Relaxed structures: F-43m NbRuSb(110) on F-43m TaRuSb(110)

1 cell of NbRuSb(110) on 1 of TaRuSb(110), with [1-10] along [1-10]; the film is strained by −0.1% and −0.1% in the plane and +0.3% along its normal. The learned potential PET-MAD placed the film on the substrate, for up to three pairs of terminations. DFT then relaxed up to 6 Å on each side of the interface, with the rest of the substrate held and the rest of the film rigid, and the same atoms of each slab alone.

The interface (11 Nb, 22 Ru, 22 Sb and 11 Ta atoms), relaxed in r2SCAN+rVV10:
66
Lattice="4.342 0 0 0 6.1405 0 0 0 60.48" pbc="T T F"
Sb 0.003 2.966 7.295
Ru 2.176 4.646 7.606
Ta 0.002 6.138 7.606
Ru 0 1.496 9.647
Ta 2.173 3.086 9.577
Sb 2.171 0.018 9.701
Sb 0 3.068 11.789
Ru 2.171 4.607 11.824
Ta 0.002 6.13 11.835
Sb 2.171 0 13.974
Ru 0 1.535 13.974
Ta 2.171 3.07 13.974
Ta 0 0 16.145
Sb 0 3.07 16.145
Ru 2.171 4.605 16.145
Sb 2.171 0 18.316
Ru 0 1.535 18.316
Ta 2.171 3.07 18.316
Ta 0 0 20.487
Sb 0 3.07 20.487
Ru 2.171 4.605 20.487
Sb 2.171 0 22.658
Ru 0 1.535 22.658
Ta 2.171 3.07 22.658
Sb 0 3.071 24.821
Ru 2.171 4.602 24.821
Ta 0 6.139 24.819
Sb 2.171 -0.001 26.984
Ru 0 1.53 26.985
Ta 2.171 3.068 26.982
Sb 0 3.068 29.145
Ru 2.171 4.602 29.145
Ta 0 6.137 29.147
Ru 0 1.527 31.311
Nb 2.171 3.065 31.314
Sb 2.171 6.136 31.312
Sb 0 3.066 33.484
Ru 2.171 4.601 33.487
Nb 0 6.136 33.483
Ru 0 1.531 35.657
Nb 2.171 3.067 35.657
Sb 2.171 6.136 35.656
Sb 4.342 3.063 37.833
Ru 2.171 4.601 37.831
Nb 0.001 6.136 37.828
Ru 0 1.531 40.011
Nb 2.172 3.066 40.008
Sb 2.171 6.133 40.012
Sb 4.342 3.063 42.192
Ru 2.171 4.601 42.191
Nb 0.001 6.136 42.188
Ru 0 1.531 44.371
Nb 2.172 3.066 44.368
Sb 2.171 6.133 44.372
Nb 0.001 6.136 46.548
Sb 4.342 3.063 46.552
Ru 2.171 4.601 46.551
Ru 4.34 1.525 48.704
Nb 2.172 3.053 48.698
Sb 2.17 6.123 48.747
Sb 4.341 3.075 50.844
Ru 2.169 4.551 50.908
Nb 4.341 0.01 50.963
Ru 0.001 1.533 52.917
Nb 2.172 3.011 52.936
Sb 2.17 6.021 53.235

The strained slab of F-43m NbRuSb(110) alone (11 Nb, 11 Ru and 11 Sb atoms), relaxed in r2SCAN+rVV10:
33
Lattice="4.342 0 0 0 6.1405 0 0 0 35.84" pbc="T T F"
Sb 2.172 5.949 6.831
Ru 0.001 1.527 7.188
Nb 2.172 3.012 7.189
Nb 0.001 0.026 9.134
Ru 2.172 4.553 9.187
Sb 0.001 3.081 9.269
Ru 0.002 1.52 11.399
Nb 2.172 3.047 11.404
Sb 2.173 6.115 11.365
Sb 0.001 3.05 13.562
Ru 2.172 4.588 13.561
Nb 0.002 6.123 13.558
Ru 0.001 1.517 15.74
Nb 2.173 3.052 15.738
Sb 2.172 6.12 15.742
Sb 0.001 3.05 17.922
Ru 2.172 4.588 17.92
Nb 0.002 6.123 17.918
Ru 0.001 1.517 20.1
Nb 2.173 3.052 20.098
Sb 2.172 6.12 20.102
Sb 0.001 3.05 22.282
Ru 2.172 4.588 22.28
Nb 0.002 6.123 22.277
Ru 4.341 1.512 24.433
Nb 2.173 3.04 24.427
Sb 2.171 6.11 24.476
Sb 0 3.062 26.574
Ru 2.17 4.538 26.638
Nb 0 6.138 26.692
Ru 0.003 1.519 28.646
Nb 2.173 2.998 28.666
Sb 2.171 6.008 28.964
